Relaxed surfaces of CsNb8Si2Te8 (P4/m)

Miller indices refer to the conventional cell with roughly a = 10.3 Å, c = 4.9 Å. A slab's termination, or an adsorbate's site, needn't be the most stable one. Unless it was free, the lattice is the bulk crystal's, which may come from another functional.

A (110) slab (3 Cs, 24 Nb, 6 Si and 24 Te atoms), relaxed in r2SCAN+rVV10 with the first 15 atoms held:
57
Lattice="4.862 0 0 0 14.5599 0 0 0 38.5424" pbc="T T F"
Nb 0 6.601 17.084
Nb 2.431 8.366 17.244
Te 0 3.785 17.452
Te 2.431 11.081 18.126
Nb 2.431 5.253 18.185
Nb 0 9.467 18.592
Cs 0 0 19.271
Si 1.216 7.28 19.271
Si 3.646 7.28 19.271
Nb 0 5.093 19.95
Te 2.431 3.479 20.417
Nb 2.431 9.307 20.358
Te 0 10.775 21.09
Nb 2.431 6.194 21.299
Nb 0 7.959 21.459
Te 2.431 13.489 8.077
Te 0 1.927 8.406
Nb 0 13.934 9.644
Nb 2.431 1.144 9.845
Te 0 11.097 9.949
Te 2.431 3.855 10.792
Nb 2.431 12.553 10.753
Nb 0 2.223 11.225
Si 1.216 0.014 11.854
Si 3.646 0.014 11.854
Cs 0 7.212 12.482
Nb 0 12.365 12.495
Nb 2.431 2.026 12.984
Te 2.431 10.743 12.967
Te 0 3.467 13.766
Nb 2.431 13.451 13.868
Nb 0 0.651 14.058
Te 0 12.694 15.325
Te 2.431 6.124 15.469
Te 2.431 1.092 15.685
Te 0 9.116 15.783
Te 0 5.444 22.759
Te 2.431 13.467 22.858
Te 2.431 8.436 23.074
Te 0 1.866 23.218
Nb 0 13.909 24.485
Nb 2.431 1.109 24.674
Te 0 11.092 24.776
Te 2.431 3.817 25.575
Nb 2.431 12.534 25.559
Nb 0 2.195 26.047
Cs 0 7.348 26.061
Si 1.216 14.546 26.689
Si 3.646 14.546 26.689
Nb 0 12.337 27.318
Nb 2.431 2.006 27.789
Te 2.431 10.705 27.751
Te 0 3.463 28.593
Nb 2.431 13.415 28.697
Nb 0 0.626 28.899
Te 0 12.633 30.137
Te 2.431 1.071 30.465

A (111) slab (3 Cs, 24 Nb, 6 Si and 24 Te atoms), relaxed in r2SCAN+rVV10 with the first 26 atoms held:
57
Lattice="11.3857 0 0 2.0762 11.1948 0 0 0 30.5404" pbc="T T F"
Nb 5.608 2.026 12.756
Te 1.919 6.539 12.789
Nb 0.746 1.503 12.96
Si 3.098 2.576 13.163
Te 10.566 3.865 13.164
Nb 4.218 4.921 13.279
Nb 3.543 0.101 13.797
Te 9.763 0.141 14.085
Cs 9.31 7.742 14.174
Te 6.78 4.148 14.264
Nb 1.614 4.187 14.552
Nb 3.015 10.563 15.07
Te 5.976 0.424 15.185
Si 2.059 1.712 15.186
Nb 4.412 2.785 15.389
Nb 10.935 2.262 15.593
Te 5.315 8.944 15.56
Te 3.65 5.401 16.116
Te 12.892 8.356 16.276
Nb 3.531 0.3 16.799
Te 11.228 4.813 16.832
Nb 12.131 10.972 17.003
Si 1.022 0.85 17.206
Te 8.49 2.138 17.207
Nb 2.142 3.194 17.322
Nb 3.543 9.57 17.84
Te 3.55 0.628 8.231
Nb 2.834 3.238 8.989
Si 5.153 4.306 9.128
Te 1.268 5.58 9.155
Nb 5.517 1.863 9.775
Te 0.456 1.933 10.021
Cs 11.705 9.846 10.438
Nb 3.691 5.848 10.554
Nb 2.996 1.103 11.013
Te 7.975 2.141 11.096
Si 4.099 3.422 11.194
Nb 6.42 4.435 11.355
Te 7.392 10.694 11.461
Nb 1.623 4.006 11.556
Te 5.74 7.047 12.05
Te 3.601 10.06 12.236
Te 4.716 2.4 18.322
Cs 6.752 5.783 18.304
Te 9.781 9.539 18.459
Nb 10.947 2.425 18.603
Nb 12.42 8.864 18.91
Te 6.074 9.896 19.206
Nb 8.914 0.625 19.446
Nb 2.311 1.046 19.417
Si 13.362 11.097 19.401
Te 3.066 7.257 19.845
Te 1.602 3.751 20.142
Nb 3.707 9.817 20.642
Te 9.115 2.776 21.149
Nb 11.604 1.601 21.197
Te 2.31 0.466 22.546

A (111) slab (5 Cs, 40 Nb, 10 Si and 40 Te atoms), relaxed in r2SCAN+rVV10 with the first 26 atoms held:
95
Lattice="11.3857 0 0 2.0762 11.1948 0 0 0 38.6268" pbc="T T F"
Nb 3.531 0.3 16.799
Te 11.228 4.813 16.832
Nb 12.131 10.972 17.003
Si 1.022 0.85 17.206
Te 8.49 2.138 17.207
Nb 2.142 3.194 17.322
Nb 3.543 9.57 17.84
Te 9.763 9.609 18.128
Cs 7.233 6.015 18.218
Te 4.703 2.421 18.307
Nb 10.924 2.461 18.595
Nb 12.325 8.836 19.113
Te 5.976 9.892 19.228
Si 13.445 11.181 19.229
Nb 2.335 1.059 19.432
Nb 8.859 0.536 19.636
Te 3.239 7.218 19.603
Te 1.574 3.675 20.159
Te 10.816 6.629 20.32
Nb 3.531 9.768 20.843
Te 9.152 3.086 20.875
Nb 10.055 9.245 21.046
Si 12.408 10.318 21.249
Te 6.414 0.412 21.251
Nb 11.452 1.468 21.365
Nb 1.467 7.843 21.884
Te 3.481 0.649 8.208
Nb 2.794 3.258 8.983
Si 5.131 4.287 9.115
Te 1.26 5.622 9.176
Nb 5.487 1.838 9.743
Te 0.421 1.974 10.033
Nb 3.701 5.852 10.549
Cs 11.682 9.778 10.457
Nb 2.96 1.113 10.987
Te 7.958 2.076 11.046
Si 4.088 3.412 11.186
Nb 6.435 4.395 11.321
Te 7.328 10.663 11.411
Nb 1.624 4.037 11.556
Te 5.788 7.014 12.031
Te 3.57 10.079 12.226
Nb 5.598 1.977 12.698
Te 2.003 6.566 12.796
Nb 0.729 1.529 12.964
Si 3.089 2.573 13.163
Te 10.553 3.908 13.176
Nb 4.26 4.912 13.265
Nb 3.518 0.095 13.783
Te 9.751 0.162 14.09
Te 6.807 4.074 14.187
Cs 9.333 7.872 14.44
Nb 1.624 4.194 14.557
Nb 3.001 10.567 15.073
Te 5.965 0.394 15.162
Si 2.056 1.714 15.186
Nb 4.418 2.765 15.377
Nb 10.933 2.27 15.599
Te 5.305 8.949 15.55
Te 3.683 5.386 16.119
Te 12.894 8.352 16.277
Te 7.682 7.885 22.139
Cs 5.06 4.26 22.337
Te 2.623 0.695 22.353
Nb 8.847 0.736 22.637
Nb 10.254 7.12 23.144
Te 3.896 8.155 23.279
Si 11.364 9.455 23.279
Nb 2.334 10.519 23.481
Te 1.169 5.478 23.639
Nb 8.864 10.002 23.674
Te 10.862 1.941 24.215
Te 8.765 4.883 24.206
Nb 12.818 8.034 24.882
Te 7.066 1.373 24.951
Nb 7.98 7.509 25.065
Te 6.386 9.921 25.17
Si 10.302 8.571 25.307
Nb 11.436 10.912 25.419
Nb 10.747 6.123 25.914
Cs 2.608 2.283 26.392
Te 5.598 6.074 26.428
Te 2.616 10.114 26.426
Nb 8.816 10.152 26.673
Nb 8.232 5.37 26.869
Te 1.879 6.431 27.306
Nb 6.766 8.375 27.432
Si 9.136 7.611 27.475
Nb 11.571 8.763 27.523
Te 10.245 3.78 27.867
Te 8.78 0.263 28.236
Nb 10.871 6.332 28.708
Te 6.961 10.513 29.156
Nb 9.443 9.311 29.264
Te 11.529 8.172 30.626

A (001) slab (3 Cs, 24 Nb, 6 Si and 24 Te atoms), relaxed in r2SCAN+rVV10 with the first 19 atoms held:
57
Lattice="10.2954 0 0 0 10.2954 0 0 0 29.7496" pbc="T T F"
Si 5.148 5.148 13.052
Te 7.026 1.65 14.267
Nb 4.482 2.946 14.267
Te 1.65 3.27 14.267
Nb 7.349 4.482 14.267
Nb 2.946 5.813 14.267
Te 8.646 7.026 14.267
Nb 5.813 7.349 14.267
Te 3.27 8.646 14.267
Si 5.148 5.148 15.481
Cs 0 0 16.698
Te 3.962 1.39 16.698
Nb 6.214 3.121 16.698
Te 8.905 3.962 16.698
Nb 3.121 4.081 16.698
Nb 7.175 6.214 16.698
Te 1.39 6.333 16.698
Nb 4.081 7.175 16.698
Te 6.333 8.905 16.698
Si 5.148 5.148 8.214
Te 7.01 1.716 9.422
Te 1.716 3.286 9.422
Te 8.58 7.01 9.422
Te 3.286 8.58 9.422
Nb 4.518 2.997 9.462
Nb 7.299 4.518 9.462
Nb 2.997 5.777 9.462
Nb 5.777 7.299 9.462
Si 5.148 5.148 10.681
Cs 0 0 11.288
Te 3.975 1.391 11.799
Nb 6.22 3.117 11.83
Te 8.904 3.975 11.799
Nb 3.117 4.075 11.83
Nb 7.178 6.22 11.83
Te 1.391 6.32 11.799
Nb 4.075 7.178 11.83
Te 6.32 8.904 11.799
Si 5.148 5.148 17.939
Te 6.98 1.557 19.076
Nb 4.443 2.983 19.137
Te 1.557 3.315 19.076
Nb 7.312 4.443 19.137
Nb 2.983 5.853 19.137
Te 8.738 6.98 19.076
Nb 5.853 7.312 19.137
Te 3.315 8.738 19.076
Si 5.148 5.148 20.55
Cs 0 0 21.188
Nb 6.176 3.012 21.31
Nb 3.012 4.119 21.31
Nb 7.283 6.176 21.31
Nb 4.119 7.283 21.31
Te 3.89 1.583 21.911
Te 8.713 3.89 21.911
Te 1.583 6.405 21.911
Te 6.405 8.713 21.911

A (001) slab (5 Cs, 40 Nb, 10 Si and 40 Te atoms), relaxed in r2SCAN+rVV10 with the first 19 atoms held:
95
Lattice="10.2954 0 0 0 10.2954 0 0 0 39.4736" pbc="T T F"
Si 5.148 5.148 17.914
Te 7.026 1.65 19.129
Nb 4.482 2.946 19.129
Te 1.65 3.27 19.129
Nb 7.349 4.482 19.129
Nb 2.946 5.813 19.129
Te 8.646 7.026 19.129
Nb 5.813 7.349 19.129
Te 3.27 8.646 19.129
Si 5.148 5.148 20.343
Cs 0 0 21.56
Te 3.962 1.39 21.56
Nb 6.214 3.121 21.56
Te 8.905 3.962 21.56
Nb 3.121 4.081 21.56
Nb 7.175 6.214 21.56
Te 1.39 6.333 21.56
Nb 4.081 7.175 21.56
Te 6.333 8.905 21.56
Si 5.148 5.148 8.23
Te 7.004 1.71 9.423
Te 1.71 3.291 9.423
Te 8.585 7.004 9.423
Te 3.291 8.585 9.423
Nb 4.511 2.992 9.468
Nb 7.304 4.511 9.468
Nb 2.992 5.784 9.468
Nb 5.784 7.304 9.468
Si 5.148 5.148 10.693
Cs 0 0 11.264
Te 3.973 1.394 11.802
Nb 6.221 3.111 11.821
Te 8.902 3.973 11.802
Nb 3.111 4.075 11.821
Nb 7.185 6.221 11.821
Te 1.394 6.322 11.802
Nb 4.075 7.185 11.821
Te 6.322 8.902 11.802
Si 5.148 5.148 13.066
Te 7.022 1.644 14.271
Nb 4.479 2.948 14.271
Te 1.644 3.273 14.271
Nb 7.348 4.479 14.271
Nb 2.948 5.816 14.271
Te 8.651 7.022 14.271
Nb 5.816 7.348 14.271
Te 3.273 8.651 14.271
Si 5.148 5.148 15.487
Cs 0 0 16.522
Te 3.959 1.393 16.696
Nb 6.213 3.118 16.706
Te 8.903 3.959 16.696
Nb 3.118 4.083 16.706
Nb 7.178 6.213 16.706
Te 1.393 6.336 16.696
Nb 4.083 7.178 16.706
Te 6.336 8.903 16.696
Si 5.148 5.148 22.773
Te 6.982 1.63 23.996
Nb 4.457 2.957 23.984
Te 1.63 3.314 23.996
Nb 7.339 4.457 23.984
Nb 2.957 5.839 23.984
Te 8.666 6.982 23.996
Nb 5.839 7.339 23.984
Te 3.314 8.666 23.996
Si 5.148 5.148 25.205
Cs 0 0 26.128
Te 3.87 1.411 26.423
Nb 6.158 3.101 26.421
Te 8.884 3.87 26.423
Nb 3.101 4.137 26.421
Nb 7.194 6.158 26.421
Te 1.411 6.425 26.423
Nb 4.137 7.194 26.421
Te 6.425 8.884 26.423
Si 5.148 5.148 27.67
Te 6.909 1.527 28.796
Te 1.527 3.387 28.796
Te 8.769 6.909 28.796
Te 3.387 8.769 28.796
Nb 4.402 2.997 28.871
Nb 7.299 4.402 28.871
Nb 2.997 5.894 28.871
Nb 5.894 7.299 28.871
Si 5.148 5.148 30.288
Cs 0 0 30.783
Nb 6.148 2.992 31.037
Nb 2.992 4.148 31.037
Nb 7.304 6.148 31.037
Nb 4.148 7.304 31.037
Te 3.84 1.596 31.631
Te 8.699 3.84 31.631
Te 1.596 6.456 31.631
Te 6.456 8.699 31.631

A (101) slab (3 Cs, 24 Nb, 6 Si and 24 Te atoms), relaxed in r2SCAN+rVV10 with the first 25 atoms held:
57
Lattice="10.2954 0 0 0 11.3857 0 0 0 30.4693" pbc="T T F"
Te 3.27 1.622 12.586
Nb 6.214 6.974 12.748
Si 5.148 9.327 12.982
Nb 5.813 0.45 13.14
Te 8.646 0.158 13.278
Te 3.962 5.409 13.486
Nb 2.946 10.447 13.796
Cs 0 4.152 14.08
Nb 7.349 9.244 14.364
Te 6.333 2.895 14.674
Te 1.65 8.147 14.882
Nb 4.482 7.854 15.02
Si 5.148 10.364 15.178
Nb 4.081 1.331 15.413
Te 7.026 6.682 15.574
Nb 7.175 0.462 15.823
Te 1.39 0.57 15.772
Nb 3.121 9.919 16.734
Te 8.905 9.811 16.785
Te 3.27 3.699 16.983
Nb 6.214 9.05 17.144
Si 5.148 0.017 17.378
Nb 5.813 2.527 17.536
Te 8.646 2.234 17.675
Te 3.962 7.486 17.883
Te 3.367 10.718 8.028
Te 8.549 9.276 8.699
Nb 5.857 9.915 8.949
Nb 2.896 8.498 9.605
Cs 10.235 1.489 9.798
Te 1.797 6.013 10.147
Nb 7.441 7.259 10.223
Te 6.328 0.915 10.288
Si 5.164 8.186 10.584
Nb 4.478 5.823 10.836
Te 6.975 4.621 10.901
Nb 4.101 10.611 11.009
Nb 7.154 9.763 11.425
Te 1.342 9.875 11.441
Nb 3.151 7.849 12.311
Te 8.966 7.751 12.47
Nb 2.949 1.163 18.188
Cs 10.21 6.556 18.445
Nb 7.348 11.313 18.771
Te 6.39 4.913 19.059
Te 1.643 10.303 19.293
Nb 4.459 9.937 19.414
Si 5.144 1.029 19.516
Nb 4.173 3.37 19.771
Te 6.98 8.78 20.009
Nb 7.138 2.468 20.186
Te 1.497 2.676 20.171
Nb 3.178 0.609 21.081
Te 8.822 0.481 21.172
Nb 6.142 11.14 21.484
Si 5.153 2.09 21.756
Te 3.957 9.554 22.217

A (221) slab (4 Cs, 32 Nb, 8 Si and 32 Te atoms), relaxed in r2SCAN+rVV10 with the first 47 atoms held:
76
Lattice="14.1616 0 0 6.6769 12.4888 0 0 0 32.4195" pbc="T T F"
Nb 19.089 10.174 12.524
Cs 10.823 6.486 12.69
Te 17.042 8.093 12.806
Nb 2.557 2.799 12.856
Nb 13.79 2.328 13.234
Te 6.777 8.117 13.23
Nb 11.296 0.646 13.277
Si 20.407 12.23 13.419
Nb 16.43 10.639 13.853
Te 13.692 9.541 14.018
Te 8.495 0.679 14.148
Te 9.813 10.293 14.146
Te 4.616 1.431 14.276
Nb 1.878 0.333 14.441
Si 18.739 11.231 14.875
Nb 7.012 10.326 15.016
Te 11.531 2.855 15.064
Nb 18.679 8.645 15.06
Nb 15.751 8.173 15.438
Te 15.427 2.879 15.488
Cs 7.485 4.486 15.604
Te 13.704 6.092 15.72
Nb 13.38 0.798 15.77
Nb 10.452 0.327 16.148
Te 3.438 6.116 16.144
Nb 14.634 11.134 16.191
Si 17.069 10.23 16.333
Nb 13.092 8.638 16.767
Te 10.353 7.54 16.932
Te 6.474 8.292 17.06
Te 11.834 11.167 17.062
Te 7.955 11.919 17.19
Nb 19.378 10.821 17.355
Si 15.401 9.23 17.789
Nb 17.835 8.325 17.93
Te 8.193 0.854 17.978
Nb 15.341 6.644 17.974
Te 12.089 0.878 18.402
Nb 12.413 6.172 18.352
Cs 4.146 2.485 18.518
Te 10.365 4.092 18.633
Nb 16.718 11.286 18.684
Te 14.262 4.115 19.058
Nb 11.296 9.133 19.105
Nb 13.79 10.815 19.061
Si 13.73 8.229 19.247
Nb 9.753 6.637 19.68
Te 14.082 1.263 8.14
Nb 8.055 12.043 9.704
Te 6.175 10.02 9.89
Te 10.266 10.466 10.168
Nb 14.391 2.617 10.496
Nb 13.11 0.162 10.957
Te 17.039 11.556 11.114
Te 11.718 2.702 11.24
Si 1.385 0.863 11.839
Te 15.191 4.848 11.875
Nb 7.863 10.701 12.129
Nb 10.248 12.248 12.282
Te 17.331 6.288 20
Te 8.553 9.129 20.001
Te 18.764 9.891 20.101
Nb 16.032 8.817 20.286
Si 12.08 7.242 20.644
Nb 12 4.698 20.829
Nb 14.474 6.291 20.841
Te 11.487 11.312 20.929
Cs 0.531 0.18 21.004
Te 15.415 11.391 21.317
Nb 13.363 9.27 21.619
Nb 10.516 8.754 21.953
Si 10.385 6.207 22.12
Te 13.918 4.294 22.845
Te 15.374 7.853 23.012
Nb 12.687 6.818 23.088
Te 12.083 9.334 24.182
